Relaxed surfaces of LaInS2 (P63/mmc)

Miller indices refer to the conventional cell with roughly a = 4.2 Å, c = 14.8 Å. A slab's termination, or an adsorbate's site, needn't be the most stable one. Unless it was free, the lattice is the bulk crystal's, which may come from another functional.

A (0001) slab (4 In, 4 La and 8 S atoms), relaxed in r2SCAN+rVV10 with the first 6 atoms held:
16
Lattice="4.2149 0 0 0 7.3005 0 0 0 30.478" pbc="T T F"
S 2.107 1.217 13.09
S 0 4.867 13.09
In 0 2.433 15.239
In 2.107 6.084 15.239
S 2.107 1.217 17.388
S 0 4.867 17.388
In 2.107 1.033 8.236
S 0 2.344 9.93
S 2.107 6.158 10.015
La 2.107 3.67 11.473
La 0 7.288 11.581
La 2.107 3.638 18.897
La 0 0.02 19.005
S 0 2.507 20.463
S 2.107 5.994 20.548
In 0 4.683 22.242

A (0001) slab (2 In, 2 La and 4 S atoms), relaxed in r2SCAN+rVV10 with the first 3 atoms held:
8
Lattice="4.2149 0 0 -2.1075 3.6502 0 0 0 28.3286" pbc="T T F"
La 0 0 11.53
S 2.107 1.217 13.09
In 0 2.433 15.239
In 2.107 1.217 8.08
S 0 2.433 9.746
S 2.107 1.217 16.894
La 0 0 18.759
S 0 2.433 20.021
